Relaxed structures: Pa-3 PdSb2(110) on P-1 Te3SeO8(001)

2 cells of PdSb2(110) on 4 of Te3SeO8(001), with [1-10] along [100]; the film is strained by +5.0% and −0.5% in the plane and −2.2% along its normal. The learned potential PET-MAD placed the film on the substrate, for up to three pairs of terminations. DFT then relaxed up to 6 Å on each side of the interface, with the rest of the substrate held and the rest of the film rigid, and the same atoms of each slab alone.

The interface (128 O, 24 Pd, 48 Sb, 16 Se and 48 Te atoms), relaxed in r2SCAN+rVV10:
264
Lattice="-9.6398 0 0 0.0708 -12.9231 0 0 0 50.4" pbc="T T F"
O -7.77 -11.939 7.62
O -2.95 -11.939 7.62
O -5.396 -5.478 7.62
O -0.576 -5.478 7.62
Se -6.538 -10.792 7.891
Se -1.718 -10.792 7.891
Se -8.984 -4.331 7.891
Se -4.164 -4.331 7.891
O -7.422 -9.428 8.449
O -2.602 -9.428 8.449
O -5.047 -2.966 8.449
O -0.228 -2.966 8.449
O -4.837 -7.88 9.021
O -0.017 -7.88 9.021
Te -6.431 -6.842 8.978
Te -1.611 -6.842 8.978
O -7.282 -1.418 9.021
O -2.462 -1.418 9.021
Te -8.876 -0.38 8.978
Te -4.056 -0.38 8.978
O -5.768 -11.353 9.293
O -0.948 -11.353 9.293
O -8.214 -4.891 9.293
O -3.394 -4.891 9.293
Te -8.668 -9.163 10.269
Te -3.848 -9.163 10.269
Te -6.294 -2.701 10.269
Te -1.474 -2.701 10.269
O -8.286 -12.118 10.413
O -3.466 -12.118 10.413
O -5.911 -5.656 10.413
O -1.091 -5.656 10.413
O -7.386 -7.76 10.529
O -2.566 -7.76 10.529
O -5.012 -1.298 10.529
O -0.192 -1.298 10.529
Te -6.745 -11.921 11.623
Te -1.925 -11.921 11.623
Te -9.19 -5.459 11.623
Te -4.37 -5.459 11.623
O -7.231 -10.07 11.671
O -2.411 -10.07 11.671
O -4.857 -3.609 11.671
O -0.037 -3.609 11.671
O -9.528 -8.215 11.84
O -4.709 -8.215 11.84
O -7.154 -1.753 11.84
O -2.334 -1.753 11.84
O -7.876 -12.441 13.091
O -3.056 -12.441 13.091
O -5.501 -5.98 13.091
O -0.681 -5.98 13.091
O -5.33 -10.612 13.214
O -0.511 -10.612 13.214
O -7.776 -4.151 13.214
O -2.956 -4.151 13.214
Te -5.837 -8.781 13.293
Te -1.017 -8.781 13.293
Te -8.282 -2.32 13.293
Te -3.462 -2.32 13.293
O -5.212 -12.907 14.38
O -0.392 -12.907 14.38
O -7.657 -6.445 14.38
O -2.837 -6.445 14.38
O -9.119 -8.567 14.479
O -4.299 -8.567 14.479
O -6.744 -2.106 14.479
O -1.924 -2.106 14.479
Te -8.749 -11.532 14.648
Te -3.929 -11.532 14.648
Te -6.375 -5.07 14.648
Te -1.555 -5.07 14.648
O -6.809 -9.362 15.605
O -1.989 -9.362 15.605
O -9.254 -2.901 15.605
O -4.434 -2.901 15.605
O -7.752 -12.832 15.854
O -2.932 -12.832 15.854
Te -8.602 -7.394 15.905
Te -3.782 -7.394 15.905
O -5.378 -6.37 15.854
O -0.558 -6.37 15.854
Te -6.227 -0.933 15.905
Te -1.407 -0.933 15.905
O -5.175 -11.292 16.489
O -0.355 -11.292 16.489
O -7.62 -4.831 16.489
O -2.8 -4.831 16.489
Se -6.072 -9.918 17.04
Se -1.252 -9.918 17.04
Se -8.517 -3.457 17.04
Se -3.697 -3.457 17.04
O -4.823 -8.762 17.284
O -0.003 -8.762 17.284
O -7.268 -2.301 17.284
O -2.448 -2.301 17.284
O -7.578 -7.174 18.793
O -2.758 -7.174 18.793
O -5.203 -0.713 18.793
O -0.383 -0.713 18.793
Se -8.704 -12.48 19.037
Se -3.884 -12.48 19.037
Se -6.329 -6.019 19.037
Se -1.509 -6.019 19.037
O -4.781 -11.106 19.588
O 0.039 -11.106 19.588
O -7.226 -4.644 19.588
O -2.406 -4.644 19.588
O -7.023 -9.567 20.222
O -2.203 -9.567 20.222
Te -8.619 -8.543 20.172
Te -3.799 -8.543 20.172
O -9.468 -3.105 20.222
O -4.648 -3.105 20.222
Te -6.244 -2.081 20.172
Te -1.425 -2.081 20.172
O -5.592 -6.575 20.471
O -0.772 -6.575 20.471
O -8.037 -0.113 20.471
O -3.217 -0.113 20.471
Te -6.026 -10.867 21.428
Te -1.206 -10.867 21.428
Te -8.471 -4.405 21.428
Te -3.651 -4.405 21.428
O -8.102 -7.37 21.597
O -3.282 -7.37 21.597
O -5.727 -0.908 21.597
O -0.907 -0.908 21.597
O -9.563 -9.492 21.697
O -4.744 -9.492 21.697
O -7.189 -3.03 21.697
O -2.369 -3.03 21.697
Te -6.564 -7.156 22.783
Te -1.744 -7.156 22.783
Te -9.009 -0.694 22.783
Te -4.189 -0.694 22.783
O -9.445 -11.786 22.862
O -4.625 -11.786 22.862
O -7.07 -5.325 22.862
O -2.25 -5.325 22.862
O -6.899 -9.957 22.985
O -2.079 -9.957 22.985
O -9.345 -3.496 22.985
O -4.525 -3.496 22.985
O -7.694 -7.708 24.229
O -2.87 -7.711 24.229
O -5.327 -1.232 24.242
O -0.491 -1.239 24.25
O -7.524 -12.33 24.389
O -2.689 -12.35 24.381
Te -8.013 -10.482 24.446
O -5.139 -5.877 24.366
O -0.34 -5.882 24.37
Te -5.65 -4.042 24.438
Te -0.839 -4.039 24.433
Te -3.182 -10.502 24.451
O -5.044 -8.169 25.498
O -0.197 -8.194 25.511
O -2.657 -1.749 25.517
O -6.471 -10.292 25.641
O -1.619 -10.283 25.582
O -8.938 -3.844 25.628
O -4.129 -3.845 25.648
O -7.496 -1.705 25.559
Te -8.576 -6.792 25.787
Te -3.736 -6.812 25.796
Te -1.38 -0.364 25.819
Te -6.201 -0.322 25.801
O -6.653 -4.573 26.737
O -4.149 -11.067 26.767
O -9.002 -10.889 26.785
O -1.789 -4.531 26.769
O -2.806 -8.178 26.98
O -7.574 -8.096 27
O -5.249 -1.659 27.02
O -0.411 -1.691 27.029
Te -5.952 -9.086 27.055
Te -1.139 -9.123 27.051
Te -8.427 -2.672 27.066
Te -3.619 -2.64 27.067
O -0.273 -6.576 27.548
O -7.511 -12.909 27.559
O -5.056 -6.545 27.573
O -2.752 -0.218 27.597
Se -3.37 -11.666 28.155
Se -8.252 -11.499 28.189
O -1.945 -10.734 28.233
Se -5.932 -5.179 28.154
Se -1.096 -5.193 28.172
O -6.922 -10.463 28.425
O -9.401 -4.16 28.505
O -4.676 -4.065 28.457
Sb -7.946 -7.52 30.229
Sb -7.864 -1.265 30.352
Sb -2.878 -9.193 30.779
Sb -2.783 -2.793 30.772
Pd -8.867 -11.819 30.855
Pd -4.022 -11.536 30.921
Pd -8.979 -5.198 30.892
Pd -4.067 -5.045 30.935
Sb -5.121 -7.425 30.972
Sb -5.061 -1.027 30.968
Sb -1.671 -12.487 31.707
Sb -1.737 -5.993 31.768
Sb -9.159 -9.398 31.98
Sb -9.188 -2.93 32.212
Sb -5.418 -10.661 32.934
Pd -6.675 -8.301 32.986
Sb -5.459 -4.219 32.961
Pd -6.639 -1.824 33.017
Sb -7.688 -12.339 33.115
Pd -1.858 -8.357 33.06
Sb -7.769 -5.882 33.081
Pd -1.886 -1.879 33.077
Sb -1.863 -10.849 34.094
Sb -4.219 -7.471 34.059
Sb -1.92 -4.37 34.147
Sb -4.228 -0.997 34.076
Pd -9.067 -11.52 35.244
Pd -4.246 -11.519 35.245
Sb -7.899 -9.098 35.247
Sb -0.631 -7.474 35.238
Pd -9.102 -5.059 35.244
Pd -4.282 -5.057 35.245
Sb -7.934 -2.637 35.247
Sb -0.667 -1.012 35.238
Sb -6.645 -12.315 36.306
Sb -6.68 -5.853 36.306
Sb -4.266 -9.086 36.428
Sb -4.302 -2.624 36.428
Sb -3.011 -12.328 37.485
Sb -0.655 -10.702 37.494
Pd -6.673 -8.288 37.488
Pd -1.852 -8.284 37.489
Sb -3.047 -5.866 37.485
Sb -0.69 -4.24 37.494
Pd -6.708 -1.827 37.488
Pd -1.888 -1.823 37.489
Sb -6.766 -10.713 38.67
Sb -9.098 -7.561 38.659
Sb -6.801 -4.251 38.67
Sb -9.133 -1.099 38.659
Sb -3.218 -9.098 39.599
Sb -3.253 -2.637 39.599
Pd -4.309 -11.509 39.657
Sb -5.5 -7.408 39.743
Pd -4.345 -5.048 39.657
Sb -5.536 -0.946 39.743
Pd -9.119 -11.535 39.78
Pd -9.155 -5.074 39.78
Sb -1.864 -12.37 40.865
Sb -1.899 -5.909 40.865
Sb -9.267 -9.15 41.056
Sb -9.302 -2.688 41.056
Pd -6.899 -8.239 41.73
Pd -6.935 -1.778 41.73
Sb -5.7 -10.569 41.793
Pd -2.04 -8.393 41.76
Sb -5.735 -4.108 41.793
Pd -2.075 -1.931 41.76
Sb -7.98 -12.397 42.092
Sb -8.016 -5.935 42.092
Sb -2.939 -10.582 42.841
Sb -2.975 -4.12 42.841

The strained slab of Pa-3 PdSb2(110) alone (24 Pd and 48 Sb atoms), relaxed in r2SCAN+rVV10:
72
Lattice="-9.6398 0 0 0.0708 -12.9231 0 0 0 26.88" pbc="T T F"
Sb -8.184 -7.353 6.917
Sb -8.158 -0.9 6.992
Sb -3.102 -9.213 7.872
Sb -3.094 -2.782 7.862
Sb -5.442 -7.415 7.958
Sb -5.398 -0.967 7.982
Pd -8.932 -11.601 8.111
Pd -4.125 -11.569 8.115
Pd -8.98 -5.147 8.105
Pd -4.179 -5.117 8.115
Sb -1.723 -12.405 8.801
Sb -1.772 -5.946 8.8
Sb -9.132 -9.113 8.986
Sb -9.171 -2.673 9.014
Sb -5.463 -10.648 10.115
Pd -1.902 -8.314 10.091
Sb -5.509 -4.199 10.119
Pd -1.925 -1.854 10.091
Sb -7.717 -12.361 10.242
Pd -6.64 -8.292 10.188
Sb -7.768 -5.906 10.238
Pd -6.669 -1.833 10.184
Sb -1.88 -10.806 11.182
Sb -4.224 -7.479 11.197
Sb -1.914 -4.347 11.187
Sb -4.249 -1.014 11.191
Sb -0.655 -7.481 12.346
Sb -0.69 -1.019 12.346
Pd -9.09 -11.527 12.351
Pd -4.27 -11.526 12.352
Sb -7.923 -9.105 12.355
Pd -9.126 -5.066 12.351
Pd -4.305 -5.064 12.352
Sb -7.958 -2.644 12.355
Sb -6.668 -12.322 13.413
Sb -6.704 -5.86 13.413
Sb -4.29 -9.093 13.536
Sb -4.325 -2.631 13.536
Sb -3.035 -12.335 14.592
Sb -0.679 -10.709 14.601
Pd -6.697 -8.295 14.596
Pd -1.876 -8.291 14.597
Sb -3.071 -5.873 14.592
Sb -0.714 -4.247 14.601
Pd -6.732 -1.834 14.596
Pd -1.911 -1.83 14.597
Sb -6.79 -10.72 15.778
Sb -9.122 -7.567 15.766
Sb -6.825 -4.258 15.778
Sb -9.157 -1.106 15.766
Sb -3.242 -9.105 16.707
Sb -3.277 -2.644 16.707
Pd -4.333 -11.516 16.764
Pd -4.369 -5.055 16.764
Pd -9.143 -11.542 16.888
Sb -5.524 -7.415 16.85
Pd -9.178 -5.081 16.888
Sb -5.559 -0.953 16.85
Sb -1.888 -12.377 17.973
Sb -1.923 -5.915 17.973
Sb -9.29 -9.157 18.163
Sb -9.326 -2.695 18.163
Pd -6.923 -8.246 18.838
Pd -6.958 -1.785 18.838
Sb -5.723 -10.576 18.9
Pd -2.063 -8.4 18.867
Sb -5.759 -4.115 18.9
Pd -2.099 -1.938 18.867
Sb -8.004 -12.404 19.199
Sb -8.039 -5.942 19.199
Sb -2.963 -10.589 19.948
Sb -2.998 -4.127 19.948

The interface (128 O, 24 Pd, 48 Sb, 16 Se and 48 Te atoms), relaxed in r2SCAN+rVV10:
264
Lattice="-9.6398 0 0 0.0708 -12.9231 0 0 0 50.4" pbc="T T F"
O -7.77 -11.939 7.514
O -2.95 -11.939 7.514
O -5.396 -5.478 7.514
O -0.576 -5.478 7.514
Se -6.538 -10.792 7.784
Se -1.718 -10.792 7.784
Se -8.984 -4.331 7.784
Se -4.164 -4.331 7.784
O -7.422 -9.428 8.342
O -2.602 -9.428 8.342
O -5.047 -2.966 8.342
O -0.228 -2.966 8.342
O -4.837 -7.88 8.915
O -0.017 -7.88 8.915
Te -6.431 -6.842 8.872
Te -1.611 -6.842 8.872
O -7.282 -1.418 8.915
O -2.462 -1.418 8.915
Te -8.876 -0.38 8.872
Te -4.056 -0.38 8.872
O -5.768 -11.353 9.186
O -0.948 -11.353 9.186
O -8.214 -4.891 9.186
O -3.394 -4.891 9.186
Te -8.668 -9.163 10.162
Te -3.848 -9.163 10.162
Te -6.294 -2.701 10.162
Te -1.474 -2.701 10.162
O -8.286 -12.118 10.307
O -3.466 -12.118 10.307
O -5.911 -5.656 10.307
O -1.091 -5.656 10.307
O -7.386 -7.76 10.422
O -2.566 -7.76 10.422
O -5.012 -1.298 10.422
O -0.192 -1.298 10.422
Te -6.745 -11.921 11.516
Te -1.925 -11.921 11.516
Te -9.19 -5.459 11.516
Te -4.37 -5.459 11.516
O -7.231 -10.07 11.564
O -2.411 -10.07 11.564
O -4.857 -3.609 11.564
O -0.037 -3.609 11.564
O -9.528 -8.215 11.734
O -4.709 -8.215 11.734
O -7.154 -1.753 11.734
O -2.334 -1.753 11.734
O -7.876 -12.441 12.985
O -3.056 -12.441 12.985
O -5.501 -5.98 12.985
O -0.681 -5.98 12.985
O -5.33 -10.612 13.107
O -0.511 -10.612 13.107
O -7.776 -4.151 13.107
O -2.956 -4.151 13.107
Te -5.837 -8.781 13.187
Te -1.017 -8.781 13.187
Te -8.282 -2.32 13.187
Te -3.462 -2.32 13.187
O -5.212 -12.907 14.273
O -0.392 -12.907 14.273
O -7.657 -6.445 14.273
O -2.837 -6.445 14.273
O -9.119 -8.567 14.373
O -4.299 -8.567 14.373
O -6.744 -2.106 14.373
O -1.924 -2.106 14.373
Te -8.749 -11.532 14.541
Te -3.929 -11.532 14.541
Te -6.375 -5.07 14.541
Te -1.555 -5.07 14.541
O -6.809 -9.362 15.498
O -1.989 -9.362 15.498
O -9.254 -2.901 15.498
O -4.434 -2.901 15.498
O -7.752 -12.832 15.747
O -2.932 -12.832 15.747
O -5.378 -6.37 15.747
O -0.558 -6.37 15.747
Te -8.602 -7.394 15.798
Te -3.782 -7.394 15.798
Te -6.227 -0.933 15.798
Te -1.407 -0.933 15.798
O -5.175 -11.292 16.382
O -0.355 -11.292 16.382
O -7.62 -4.831 16.382
O -2.8 -4.831 16.382
Se -6.072 -9.918 16.933
Se -1.252 -9.918 16.933
Se -8.517 -3.457 16.933
Se -3.697 -3.457 16.933
O -4.823 -8.762 17.177
O -0.003 -8.762 17.177
O -7.268 -2.301 17.177
O -2.448 -2.301 17.177
O -7.578 -7.174 18.686
O -2.758 -7.174 18.686
O -5.203 -0.713 18.686
O -0.383 -0.713 18.686
Se -8.704 -12.48 18.93
Se -3.884 -12.48 18.93
Se -6.329 -6.019 18.93
Se -1.509 -6.019 18.93
O -4.781 -11.106 19.481
O 0.039 -11.106 19.481
O -7.226 -4.644 19.481
O -2.406 -4.644 19.481
O -7.023 -9.567 20.116
O -2.203 -9.567 20.116
Te -8.619 -8.543 20.065
Te -3.799 -8.543 20.065
O -9.468 -3.105 20.116
O -4.648 -3.105 20.116
Te -6.244 -2.081 20.065
Te -1.425 -2.081 20.065
O -5.592 -6.575 20.365
O -0.772 -6.575 20.365
O -8.037 -0.113 20.365
O -3.217 -0.113 20.365
Te -6.026 -10.867 21.321
Te -1.206 -10.867 21.321
Te -8.471 -4.405 21.321
Te -3.651 -4.405 21.321
O -8.102 -7.37 21.49
O -3.282 -7.37 21.49
O -5.727 -0.908 21.49
O -0.907 -0.908 21.49
O -9.563 -9.492 21.59
O -4.744 -9.492 21.59
O -7.189 -3.03 21.59
O -2.369 -3.03 21.59
Te -6.564 -7.156 22.676
Te -1.744 -7.156 22.676
Te -9.009 -0.694 22.676
Te -4.189 -0.694 22.676
O -9.445 -11.786 22.756
O -4.625 -11.786 22.756
O -7.07 -5.325 22.756
O -2.25 -5.325 22.756
O -6.899 -9.957 22.878
O -2.079 -9.957 22.878
O -9.345 -3.496 22.878
O -4.525 -3.496 22.878
O -7.689 -7.706 24.137
O -2.861 -7.703 24.142
O -5.321 -1.258 24.108
O -0.502 -1.244 24.12
O -7.533 -12.335 24.264
O -2.703 -12.318 24.273
Te -8.033 -10.486 24.331
Te -3.21 -10.482 24.328
O -5.16 -5.885 24.284
O -0.315 -5.89 24.265
Te -5.637 -4.035 24.341
Te -0.805 -4.048 24.344
O -5.006 -8.2 25.448
O -7.46 -1.757 25.376
O -2.682 -1.709 25.382
O -6.489 -10.299 25.523
O -0.209 -8.175 25.459
O -8.903 -3.853 25.521
O -4.097 -3.826 25.518
O -1.713 -10.26 25.56
Te -8.542 -6.793 25.717
Te -3.741 -6.784 25.722
Te -6.215 -0.342 25.663
Te -1.386 -0.348 25.685
O -9.036 -10.904 26.551
O -4.228 -11.02 26.733
O -6.617 -4.568 26.738
O -1.824 -4.644 26.704
O -7.579 -8.113 26.901
O -2.756 -8.066 26.945
O -5.237 -1.666 26.921
O -0.442 -1.706 26.862
Te -5.963 -9.119 26.954
Te -1.152 -9.077 26.972
Te -8.427 -2.641 26.955
Te -3.6 -2.63 26.953
O -7.649 -0.064 27.277
O -5.048 -6.582 27.498
O -0.186 -6.572 27.524
O -2.715 -0.115 27.456
Se -8.391 -11.629 27.953
Se -3.484 -11.686 28.105
Se -1.013 -5.173 28.095
Se -5.806 -5.15 28.11
O -9.376 -4.048 28.24
O -7.065 -10.608 28.315
O -4.451 -4.113 28.252
O -2.178 -10.601 28.387
Sb -7.78 -0.699 30.533
Pd -6.447 -11.263 30.558
Pd -1.548 -10.98 30.607
Sb -5.213 -8.925 30.567
Sb -7.624 -7.333 30.571
Pd -6.707 -4.877 30.64
Pd -1.631 -5.266 30.679
Sb -5.619 -2.493 30.828
Sb -1.516 -7.878 31.387
Sb -1.62 -0.657 31.365
Sb -8.822 -10.386 31.459
Sb -9.095 -3.982 31.451
Sb -5.178 -12.123 32.603
Sb -5.177 -5.684 32.615
Sb -2.798 -4.029 32.644
Pd -3.922 -1.544 32.589
Pd -3.971 -8.088 32.727
Pd -9.027 -1.548 32.703
Sb -2.814 -10.505 32.757
Pd -8.807 -8.088 32.805
Sb -6.421 -8.913 33.73
Sb -6.629 -2.485 33.69
Sb -8.808 -12.041 33.799
Sb -8.849 -5.594 33.793
Pd -6.379 -11.334 34.878
Sb -2.758 -7.231 34.91
Pd -6.421 -4.861 34.876
Pd -1.613 -4.827 34.922
Sb -0.505 -2.414 34.927
Sb -2.809 -0.773 34.884
Pd -1.571 -11.284 34.954
Sb -0.445 -8.876 34.96
Sb -3.975 -10.516 35.958
Sb -4.011 -4.055 35.958
Sb -6.389 -7.284 36.08
Sb -6.425 -0.823 36.08
Sb -0.325 -12.13 37.146
Sb -7.609 -10.504 37.137
Pd -8.803 -8.085 37.141
Pd -3.982 -8.082 37.14
Sb -0.361 -5.668 37.146
Sb -7.644 -4.042 37.137
Pd -8.838 -1.624 37.141
Pd -4.018 -1.62 37.14
Sb -3.91 -12.109 38.342
Sb -1.561 -8.797 38.299
Sb -3.945 -5.647 38.342
Sb -1.596 -2.335 38.299
Pd -6.36 -11.326 39.347
Sb -7.496 -7.273 39.273
Pd -6.395 -4.864 39.347
Sb -7.531 -0.811 39.273
Pd -1.538 -11.253 39.411
Sb -5.183 -8.956 39.357
Pd -1.573 -4.791 39.411
Sb -5.218 -2.495 39.357
Sb -8.748 -10.575 40.609
Sb -8.783 -4.113 40.609
Sb -1.472 -7.237 40.704
Sb -1.507 -0.775 40.704
Pd -4.051 -7.846 41.436
Pd -4.087 -1.385 41.436
Pd -8.668 -8.034 41.481
Pd -8.704 -1.573 41.481
Sb -2.588 -10.05 41.563
Sb -2.624 -3.589 41.563
Sb -5.237 -11.908 41.71
Sb -5.272 -5.446 41.71
Sb -6.337 -8.282 42.662
Sb -6.373 -1.82 42.662
Sb -7.998 -12.262 42.912
Sb -8.033 -5.8 42.912

The strained slab of Pa-3 PdSb2(110) alone (24 Pd and 48 Sb atoms), relaxed in r2SCAN+rVV10:
72
Lattice="-9.6398 0 0 0.0708 -12.9231 0 0 0 25.6" pbc="T T F"
Sb -5.333 -8.706 6.556
Sb -7.556 -0.631 6.649
Pd -6.437 -11.117 6.761
Sb -5.492 -2.633 6.788
Pd -1.554 -11.047 6.929
Sb -2.216 -8.375 6.867
Sb -7.564 -6.691 6.91
Sb -0.315 -3.276 6.938
Sb -8.781 -10.311 7.556
Sb -1.609 -0.757 7.602
Pd -7.521 -4.118 7.992
Pd -1.552 -6.584 8.712
Sb -5.288 -5.634 8.742
Sb -2.663 -4.011 8.699
Sb -5.218 -12.2 8.759
Pd -3.98 -1.622 8.796
Pd -8.851 -1.534 8.816
Pd -4.129 -8.06 8.877
Pd -8.741 -8.034 8.89
Sb -2.945 -10.45 8.995
Sb -8.867 -5.547 9.816
Sb -6.43 -2.424 9.807
Sb -8.792 -12.016 9.864
Sb -6.451 -8.921 9.895
Pd -6.396 -11.324 11.034
Sb -0.409 -8.849 11.049
Sb -2.776 -7.256 11.047
Pd -6.409 -4.823 11.041
Pd -1.631 -4.811 11.027
Sb -0.442 -2.4 11.034
Sb -2.78 -0.783 11.029
Pd -1.545 -11.273 11.072
Sb -3.994 -10.497 12.101
Sb -4.03 -4.035 12.101
Sb -6.408 -7.264 12.223
Sb -6.444 -0.803 12.223
Sb -0.344 -12.11 13.289
Sb -7.628 -10.484 13.28
Pd -8.822 -8.066 13.284
Pd -4.001 -8.062 13.284
Sb -0.38 -5.648 13.289
Sb -7.663 -4.022 13.28
Pd -8.857 -1.604 13.284
Pd -4.037 -1.6 13.284
Sb -1.58 -8.777 14.442
Sb -1.615 -2.315 14.442
Sb -3.929 -12.089 14.485
Sb -3.964 -5.628 14.485
Sb -7.515 -7.253 15.416
Sb -7.55 -0.791 15.416
Pd -6.378 -11.306 15.49
Sb -5.202 -8.936 15.501
Pd -6.414 -4.845 15.49
Sb -5.237 -2.475 15.501
Pd -1.557 -11.233 15.554
Pd -1.592 -4.772 15.554
Sb -8.767 -10.555 16.752
Sb -1.49 -7.217 16.847
Sb -8.802 -4.093 16.752
Sb -1.526 -0.755 16.847
Pd -8.687 -8.014 17.624
Pd -4.07 -7.827 17.579
Pd -8.723 -1.553 17.624
Pd -4.106 -1.365 17.579
Sb -2.607 -10.03 17.706
Sb -2.643 -3.569 17.706
Sb -5.256 -11.888 17.853
Sb -5.291 -5.426 17.853
Sb -6.356 -8.262 18.806
Sb -6.391 -1.8 18.806
Sb -8.016 -12.242 19.055
Sb -8.052 -5.78 19.055
